Relaxed surfaces of CaAl2S4 (Pnma)

Miller indices refer to the conventional cell with roughly a = 13.3 Å, b = 7.4 Å, c = 6.0 Å. A slab's termination, or an adsorbate's site, needn't be the most stable one. Unless it was free, the lattice is the bulk crystal's, which may come from another functional.

A (301) slab (24 Al, 12 Ca and 48 S atoms), relaxed in r2SCAN:
84
Lattice="7.4016 0 0 0 22.5873 0 0 0 26.1626" pbc="T T F"
S 1.85 20.665 7.619
S 1.85 16.624 7.988
S 0.085 9.723 8.274
S 3.615 9.723 8.274
Al 1.85 8.58 8.643
Ca 1.85 11.86 8.722
Al 1.85 18.792 8.709
Ca 1.85 0.401 8.813
S 3.741 13.913 8.789
S 7.362 13.913 8.789
S 5.551 6.318 9.217
S 5.551 3.156 9.378
S 1.85 3.33 9.464
S 1.85 6.468 9.458
Al 0.249 16.016 9.648
Al 3.452 16.016 9.648
Al 3.865 4.905 9.806
Al 7.238 4.905 9.806
Al 5.551 13.583 10.036
Ca 5.551 9.149 10.075
S 0.022 18.406 10.058
S 3.678 18.406 10.058
Ca 5.551 20.387 10.224
S 3.793 0.026 10.657
S 7.309 0.026 10.657
Al 5.551 1.424 10.789
S 5.551 15.718 10.908
S 5.551 11.78 11.423
S 1.85 15.725 11.359
S 1.85 11.797 11.575
Al 1.85 3.454 11.749
S 0.071 4.785 12.076
S 3.63 4.785 12.076
Ca 1.85 18.392 12.15
S 3.75 8.973 12.324
S 7.352 8.973 12.324
Ca 1.85 7.001 12.433
Al 1.85 13.817 12.555
S 5.551 20.896 13.035
Al 0 0 13.081
Al 3.701 0 13.081
S 5.551 1.579 13.069
S 1.85 1.692 13.128
Al 0 11.294 13.081
Al 3.701 11.294 13.081
S 1.85 21.008 13.094
Al 5.551 8.77 13.608
Ca 5.551 15.586 13.729
S 0.049 13.614 13.839
S 3.652 13.614 13.839
Ca 5.551 4.195 14.012
S 3.771 17.802 14.087
S 7.331 17.802 14.087
Al 5.551 19.133 14.413
S 5.551 10.79 14.587
S 1.85 10.807 14.739
S 5.551 6.862 14.804
S 1.85 6.87 15.254
Al 1.85 21.164 15.373
S 0.092 22.561 15.506
S 3.608 22.561 15.506
Ca 1.85 2.2 15.938
S 3.723 4.181 16.104
S 7.379 4.181 16.104
Al 1.85 9.005 16.127
Ca 1.85 13.439 16.088
Al 0.164 17.683 16.357
Al 3.537 17.683 16.357
Al 3.95 6.571 16.515
Al 7.153 6.571 16.515
S 5.551 16.119 16.705
S 5.551 19.258 16.698
S 1.85 19.431 16.784
S 1.85 16.27 16.945
Ca 5.551 22.186 17.35
S 0.04 8.675 17.374
S 3.661 8.675 17.374
Ca 5.551 10.728 17.44
Al 5.551 3.795 17.454
Al 5.551 14.007 17.519
S 3.786 12.864 17.889
S 7.316 12.864 17.889
S 5.551 5.963 18.174
S 5.551 1.923 18.544

A (010) slab (16 Al, 8 Ca and 32 S atoms), relaxed in r2SCAN:
56
Lattice="6.0312 0 0 0 13.5205 0 0 0 29.9419" pbc="T T F"
S 4.453 8.356 7.228
S 1.765 5.218 7.573
Al 3.243 6.89 8.191
Ca 5.638 9.764 9.165
S 1.347 0.991 9.341
S 4.669 12.438 9.258
Ca 2.927 3.302 9.354
Al 0.671 5.892 9.408
S 4.497 5.619 9.697
S 1.732 7.86 9.738
Al 2.63 12.83 9.794
S 1.354 11.484 10.951
Al 5.957 13.498 11.01
S 4.553 1.948 11.205
S 1.605 4.849 11.22
S 4.5 8.65 11.442
Al 2.965 6.783 11.534
S 1.323 1.016 12.991
Al 3.561 1.04 13.022
Ca 2.963 10.346 13.044
S 4.707 12.593 12.959
Ca 0.013 3.555 13.084
S 4.297 5.811 13.296
S 1.656 7.815 13.313
Al 5.453 7.767 13.266
S 4.541 1.938 14.821
Al 0 13.518 14.796
S 4.403 8.74 14.991
S 1.387 11.541 14.951
S 1.525 4.822 15.121
Al 3.016 6.763 15.146
S 1.281 0.949 16.646
S 4.672 12.466 16.629
Al 2.437 12.513 16.676
Ca 3.029 3.205 16.858
Al 0.545 5.72 16.92
Ca 5.978 9.935 16.898
S 4.339 5.744 16.951
S 1.692 7.688 16.983
Al 5.981 13.497 18.408
S 1.485 11.63 18.5
S 4.62 1.912 18.722
S 1.537 4.812 18.737
Al 2.941 6.782 18.932
S 4.369 8.796 18.991
Al 5.646 7.451 20.148
S 1.481 1.141 20.244
S 4.748 12.421 20.204
Al 3.686 0.868 20.533
Ca 5.943 3.458 20.588
S 4.363 5.769 20.601
S 1.653 7.843 20.683
Ca 2.622 10.517 20.777
Al 0.228 13.391 21.751
S 4.781 1.542 22.369
S 1.437 11.925 22.714

A (211) slab (24 Al, 12 Ca and 48 S atoms), relaxed in r2SCAN with the first 34 atoms held:
84
Lattice="9.5478 0 0 -1.928 16.4392 0 0 0 27.3919" pbc="T T F"
S 1.316 7.274 11.572
S 7.702 5.972 11.941
S 1.915 14.157 11.991
Al 0 0 12.066
S 5.705 2.282 12.141
Al -0.964 8.22 12.066
S -0.082 10.467 12.191
S 6.304 9.166 12.56
S 2.28 0.796 12.777
Al 3.928 14.707 12.815
Ca 2.383 11.523 12.919
Ca 7.156 11.816 13.122
S -1.306 14.427 13.308
S 4.152 6.011 13.591
S 0.931 4.685 13.803
S 4.692 12.87 13.852
Al 8.465 5.649 14.027
Al 1.905 6.89 13.989
Al 4.892 8.13 13.951
Al 0.941 15.109 13.989
S 8.666 0.91 14.125
S 2.879 9.095 14.175
S -0.342 7.768 14.387
S 3.188 15.792 14.67
Ca 6.201 1.964 14.856
Ca 1.427 2.257 15.059
S 1.53 12.983 15.201
Al 7.501 15.512 15.163
S 7.053 4.614 15.418
S 3.892 3.312 15.787
S 7.653 11.497 15.837
Al 4.774 5.56 15.912
Al 3.81 13.78 15.912
S -0.033 16.062 15.987
S 1.838 1.9 7.437
S 7.87 0.208 8.04
Al 3.686 2.341 8.625
S 5.803 3.178 8.601
S -0.289 12.352 8.594
Al 0.269 1.05 8.814
Ca 6.826 14.121 9.139
Ca 1.282 14.314 9.394
S 4.459 0.376 9.609
S 7.93 8.755 9.743
Al 6.714 1.306 9.815
S 4.708 7.39 9.751
Al -1.016 10.921 10.098
S -0.844 15.767 10.079
S 2.855 3.501 10.448
Al 5.701 9.457 10.378
S 6.404 11.723 10.418
S 3.449 10.424 10.464
Al 2.952 8.343 10.581
S 8.863 2.086 10.662
Ca 5.297 4.806 10.925
Ca 0.427 4.583 11.098
S 5.41 15.561 11.319
Al 3.759 1.651 11.412
S 5.681 7.85 16.035
S 2.45 6.453 16.473
S 6.008 14.732 16.612
Al 0.177 11.955 16.742
Ca 8.267 8.717 16.811
Ca 3.268 9.065 16.898
S 4.487 11.739 17.129
S 0.277 3.35 17.311
Al 7.565 4.393 17.633
S 0.923 10.083 17.631
Al 6.858 12.827 17.634
S 6.758 2.126 17.745
Al 4.678 3.028 17.885
Al 1.078 5.382 18.022
S 2.984 14.774 18.093
S 5.374 5.144 18.224
S 8.607 6.352 18.223
S -0.618 13.176 18.456
Ca 0.307 15.764 18.699
Al 4.107 13.08 18.803
Ca 5.569 16.23 19.017
S 3.449 1.723 19.169
Al 1.365 2.66 19.287
S 0.258 0.806 19.926
S 5.939 13.333 19.858
S 1.823 4.724 19.989

A (111) slab (24 Al, 12 Ca and 48 S atoms), relaxed in r2SCAN with the first 32 atoms held:
84
Lattice="9.5478 0 0 3.8099 14.3061 0 0 0 28.2056" pbc="T T F"
S 5.705 2.219 11.858
S 11.078 13.348 11.929
Al 4.892 8.338 12.03
S 2.879 9.327 11.986
S 4.152 6.2 12.252
Al 0 0 12.399
Al 1.905 7.153 12.399
S 9.206 8.106 12.547
S 10.479 4.979 12.813
Al 8.465 5.968 12.769
S 2.28 0.958 12.87
S 7.653 12.088 12.941
Al 9.666 12.839 13.586
S 8.666 1.43 14.138
S 5.656 8.588 14.125
S 4.432 12.702 14.136
S 7.053 5.345 14.387
Ca 8.12 9.8 14.542
Ca 6.201 2.641 14.559
Al 4.774 6.389 14.609
Al 6.679 13.542 14.609
Ca 1.427 2.978 14.675
Ca 3.347 10.137 14.659
S 2.494 7.433 14.83
S 5.116 0.076 15.082
S 3.892 4.19 15.093
S 10.429 11.348 15.079
Al 13.239 14.245 15.632
S 1.895 0.69 16.277
S 7.268 11.82 16.348
Al 10.63 6.81 16.449
S 8.617 7.799 16.405
S 6.552 10.733 7.389
S 1.746 0.813 7.471
S 8.009 7.592 7.866
Al 8.375 9.712 7.864
S 3.483 9.698 8.133
S 5.722 2.367 8.198
S 4.728 6.594 8.232
Al 5.662 8.736 8.292
S 11.549 13.736 8.359
Al 3.618 1.525 8.463
Al 2.968 7.724 8.808
Al 0.209 0.205 9.007
S 9.468 10.174 9.68
Al 6.65 0.88 9.851
S 10.855 6.836 9.925
S 8.232 14.166 9.86
S 2.834 3.069 9.994
Ca 11.951 11.516 10.027
Ca 5.262 4.415 10.089
Ca 9.924 4.152 10.215
Al 8.622 7.878 10.184
Ca 7.057 11.728 10.212
S 6.373 8.999 10.509
S 8.866 1.673 10.569
S 4.695 12.999 10.612
S 7.688 5.728 10.67
Al 3.733 1.474 11.328
S 9.863 4.659 16.521
Al 9.404 12.679 16.764
Al 7.661 5.601 16.992
S 5.402 6.542 16.973
S 6.6 3.403 17.246
Al 4.568 4.412 17.229
S 11.804 13.867 17.276
S 3.873 10.728 17.55
Al 6.029 11.261 18.237
S 9.914 11.038 18.439
S 11.394 7.074 18.566
S 5.002 0.057 18.691
Al 10.323 4.631 18.804
Ca 4.322 8.275 18.76
Al 3.366 12.585 18.832
Ca 2.416 1.293 18.912
S 3.167 3.95 18.866
Ca 8.927 8.366 19.028
Ca 7.465 1.643 19.157
S 8.263 5.722 19.25
S 6.557 9.561 19.543
S 5.432 13.009 19.529
Al 9.92 12.786 19.668
S 9.825 2.667 19.818
S 11.746 13.231 20.723
